Relaxed structures: amorphous Co54Ni35Zr11

A learned potential made each cell by melting and quenching, and DFT then relaxed it at 0 K.

A cell of the glass, with its volume free (Co54Ni35Zr11), relaxed in r2SCAN:
100
Lattice="10.6476 0 0 0 10.6476 0 0 0 10.6476" pbc="T T T"
Ni 1.013 6.617 0.021
Ni 2.229 4.477 0.112
Ni 0.551 9.005 0.155
Zr 5.437 6.781 0.327
Ni 2.98 8.07 0.265
Co 2.84 2.022 0.391
Ni 7.224 4.238 0.495
Ni 9.177 6.682 0.733
Co 0.681 2.894 1.069
Ni 6.496 0.063 1.197
Co 2.433 10.167 1.238
Ni 7.886 1.995 1.492
Co 5.569 2.575 1.487
Co 9.189 9.005 1.538
Co 3.041 6.171 1.577
Co 10.081 1.054 1.723
Co 9.28 3.936 1.704
Co 4.239 0.78 1.872
Ni 5.268 4.839 1.944
Ni 0.774 5.118 1.899
Ni 4.567 8.966 1.992
Ni 7.403 6.22 2.107
Ni 0.215 7.408 2.164
Co 6.921 8.553 2.198
Ni 2.373 8.182 2.634
Co 1.791 1.263 2.663
Zr 2.999 3.749 2.722
Co 0.466 9.776 2.689
Co 8.275 0.011 2.975
Ni 7.227 4.077 3.002
Co 0.397 3.084 3.387
Co 6.547 1.796 3.486
Co 8.81 2.458 3.601
Zr 4.84 6.846 3.633
Co 8.689 7.897 3.571
Ni 3.187 10.128 3.612
Zr 9.766 5.452 3.838
Ni 1.919 6.167 3.789
Co 4.127 1.734 3.911
Co 10.369 0.871 4.117
Zr 5.771 10.071 4.166
Co 5.232 4.033 4.408
Co 0.461 8.047 4.376
Ni 7.297 6.028 4.533
Co 1.679 1.793 5.034
Co 9.317 9.572 4.999
Co 1.308 4.31 5.133
Co 2.819 8.094 5.05
Co 1.46 10.068 5.11
Co 8.147 0.957 5.38
Co 3.422 5.258 5.375
Ni 7.045 8.224 5.451
Ni 5.68 1.903 5.669
Ni 9.966 2.776 5.719
Zr 7.594 3.681 5.797
Ni 3.753 0.309 5.856
Ni 3.454 2.939 5.868
Co 9.212 7.287 5.944
Ni 5.526 6.316 6.093
Co 1.156 6.673 6.216
Co 4.719 8.606 6.271
Ni 10.582 0.549 6.426
Co 10.097 5.192 6.518
Co 0.19 8.787 6.706
Co 6.491 10.556 6.726
Co 5.219 4.037 6.951
Ni 1.068 3.25 7.115
Ni 3.317 6.708 7.135
Co 2.551 9.232 7.126
Ni 7.709 5.847 7.165
Co 8.741 9.949 7.404
Co 7.967 1.697 7.835
Ni 3.063 4.332 7.87
Zr 2.625 1.432 8.015
Co 5.556 1.887 7.989
Zr 6.653 8.121 8.055
Co 4.56 10.304 8.066
Co 9.404 3.94 8.243
Co 10.248 1.651 8.329
Co 1.045 5.411 8.419
Ni 5.348 5.846 8.466
Ni 7.017 3.928 8.59
Co 0.484 10.052 8.564
Co 1.626 7.878 8.729
Zr 9.726 7.253 8.758
Ni 4.153 8.088 8.771
Ni 6.709 10.509 9.145
Co 1.045 3.113 9.409
Co 3.133 6.129 9.498
Ni 7.6 6.036 9.603
Ni 2.694 9.991 9.557
Zr 4.61 3.755 9.917
Co 4.733 1.002 10.136
Co 6.847 2.06 10.062
Zr 8.955 10.639 10.148
Co 9.276 2.626 10.275
Co 10.202 4.806 10.329
Co 5.077 9.387 10.438
Co 0.877 0.871 10.455
Co 7.517 8.424 10.563

A cell of the glass, with its volume free (Co54Ni35Zr11), relaxed in r2SCAN:
100
Lattice="10.6424 0 0 0 10.6424 0 0 0 10.6424" pbc="T T T"
Ni 4.613 2.251 0.389
Co 10.013 6.565 0.417
Co 1.719 6.939 0.455
Co 9.722 9.131 0.467
Co 0.799 4.579 0.903
Zr 7.263 2.843 1.035
Ni 10.12 2.53 1.141
Co 4.045 6.319 1.074
Ni 7.373 8.782 1.055
Ni 2.585 9.245 1.276
Ni 6.351 0.244 1.472
Ni 8.859 0.545 1.498
Ni 0.642 0.061 1.722
Co 9.083 4.823 1.661
Ni 4.936 8.573 1.69
Co 4.555 4.177 1.843
Zr 2.248 2.331 1.892
Ni 3.897 0.341 1.971
Zr 6.544 6.31 2.103
Co 0.556 8.373 2.116
Ni 8.942 7.479 2.53
Ni 5.347 2.047 2.716
Ni 0.378 6.195 2.708
Co 2.693 7.308 2.66
Ni 2.356 4.878 2.894
Co 0.098 3.859 3.096
Ni 10.398 1.563 3.338
Ni 7.525 0.961 3.377
Ni 8.529 3.113 3.397
Co 6.816 8.647 3.426
Ni 6.346 4.144 3.484
Zr 9.409 9.788 3.688
Co 5.334 10.355 3.723
Ni 8.794 5.505 3.878
Co 4.37 5.819 3.866
Zr 2.161 9.891 3.896
Co 4.023 3.497 4.015
Co 4.378 8.162 4.024
Ni 3.72 1.227 4.343
Co 1.749 2.768 4.503
Ni 6.634 6.233 4.823
Ni 10.473 7.476 4.767
Co 0.605 5.184 4.901
Co 2.245 7.001 4.904
Co 6.078 2.025 4.957
Ni 8.167 7.931 5.263
Ni 7.102 10.262 5.33
Ni 0.398 0.797 5.393
Co 10.147 3.198 5.416
Co 7.628 4.001 5.45
Co 8.471 1.64 5.468
Co 2.732 4.751 5.591
Co 5.319 4.441 5.741
Co 5.806 8.245 5.809
Co 3.854 2.705 6.246
Co 9.21 5.603 6.152
Ni 3.395 8.742 6.178
Ni 2.567 0.539 6.347
Ni 9.225 10.06 6.312
Co 4.222 6.457 6.427
Zr 5.012 0.179 6.658
Zr 0.898 9.132 6.798
Ni 1.533 2.574 6.889
Co 0.752 6.34 6.974
Co 6.325 2.68 7.148
Co 9.338 7.708 7.222
Co 10.033 1.508 7.423
Co 8.66 3.402 7.434
Ni 7.765 0.866 7.637
Co 0.142 4.195 7.577
Zr 6.768 5.974 7.663
Co 2.629 4.638 7.88
Zr 7.229 9.092 7.888
Co 2.455 7.365 8.14
Co 4.831 8.131 8.071
Co 4.945 4.131 8.228
Ni 1.262 0.633 8.426
Ni 3.113 9.819 8.376
Co 9.294 5.798 8.572
Zr 3.43 2.08 8.743
Ni 9.707 9.859 8.692
Co 0.121 7.622 9.108
Ni 7.225 3.82 9.176
Co 4.06 6.061 9.193
Co 6.253 1.612 9.276
Co 1.066 5.466 9.367
Co 8.879 1.992 9.471
Co 0.905 2.864 9.602
Co 8.38 7.783 9.718
Co 9.56 4.115 10.05
Co 1.271 9.327 9.98
Co 7.826 0 10.1
Ni 3.565 8.113 10.135
Co 5.963 7.432 10.185
Zr 4.943 10.198 10.171
Co 10.55 0.709 10.3
Co 5.534 4.787 10.467
Co 7.73 5.677 10.514
Ni 2.451 0.649 10.583
Co 3.001 4.356 10.611

A cell of the glass, with its volume free (Co54Ni35Zr11), relaxed in r2SCAN:
100
Lattice="10.6253 0 0 0 10.6253 0 0 0 10.6253" pbc="T T T"
Co 4.597 7.617 0.038
Ni 8.665 5.997 0.14
Co 0.32 6.426 0.168
Co 9.106 10.146 0.27
Zr 2.617 0.902 0.478
Ni 5.139 4.222 0.518
Ni 6.766 10.376 0.485
Co 5.34 1.68 0.56
Ni 9.402 3.68 0.648
Co 7.299 7.905 0.706
Co 10.532 1.594 0.887
Ni 1.165 3.741 0.941
Co 2.75 8.764 0.886
Co 8.032 1.707 1.033
Zr 2.738 5.88 1.39
Co 9.581 8.055 1.445
Ni 7.387 4.861 1.672
Ni 3.367 3.137 1.867
Ni 0.539 10.048 1.869
Ni 5.443 6.273 1.95
Zr 5.306 9.074 2.105
Ni 7.888 9.534 2.417
Zr 10.001 5.456 2.497
Ni 1.128 7.748 2.586
Co 6.618 0.955 2.677
Co 9.396 0.688 2.837
Ni 4.285 0.961 2.782
Co 7.777 7.08 2.833
Co 1.834 1.52 2.914
Co 10.576 2.775 2.925
Zr 5.716 3.421 2.873
Co 2.675 9.842 2.898
Co 8.366 2.991 3.052
Ni 3.572 7.568 3.266
Co 1.74 4.077 3.428
Ni 3.891 5.249 3.692
Co 9.713 8.879 3.71
Co 3.574 2.744 4.222
Ni 7.618 5.037 4.19
Ni 5.782 6.891 4.217
Ni 0.686 10.56 4.347
Co 7.716 0.266 4.548
Co 9.311 6.817 4.736
Co 5.022 9.507 4.666
Co 7.526 8.563 4.772
Ni 3.116 0.506 4.864
Ni 9.97 4.25 4.884
Zr 1.384 6.284 4.91
Co 5.495 1.298 4.95
Ni 9.533 1.798 4.995
Ni 2.421 8.818 4.953
Co 7.345 2.704 5.129
Zr 1.265 2.372 5.616
Ni 2.824 4.417 5.698
Zr 5.329 4.567 5.77
Co 3.928 7.125 5.763
Co 0.144 8.405 5.775
Co 9.425 10.222 6.046
Co 7.322 6.423 6.09
Co 5.87 8.128 6.441
Ni 3.808 2.185 6.534
Co 1.556 10.365 6.601
Co 9.449 5.702 6.715
Co 6.939 10.209 6.661
Co 8.685 8.148 7.044
Co 8.174 1.545 7.113
Ni 0.889 4.689 7.09
Co 6.034 2.126 7.151
Co 9.695 3.233 7.231
Ni 7.49 4.214 7.175
Ni 2.076 8.058 7.185
Zr 4.25 10.276 7.163
Co 10.496 1.068 7.563
Co 2.947 5.926 7.553
Co 5.738 6.154 7.874
Co 2.725 3.558 7.979
Ni 0.131 9.154 8.076
Co 0.214 6.776 8.247
Co 2.174 1.282 8.285
Co 5 3.912 8.308
Ni 4.189 7.954 8.328
Co 8.038 6.26 8.479
Co 8.732 10.255 8.472
Ni 6.64 0.802 9.015
Ni 4.414 1.717 8.965
Zr 6.614 8.699 8.982
Co 2.334 9.607 9.047
Co 9.809 4.654 9.088
Co 0.694 2.765 9.339
Co 1.566 5.005 9.431
Ni 9.084 1.816 9.456
Co 4.027 5.65 9.553
Ni 2.303 7.287 9.588
Co 9.156 8.028 9.561
Co 0.396 0.292 9.68
Zr 7.221 3.56 9.704
Ni 4.569 10.07 10.012
Co 3.186 3.413 10.186
Ni 6.336 6.035 10.235
Ni 0.627 8.74 10.488
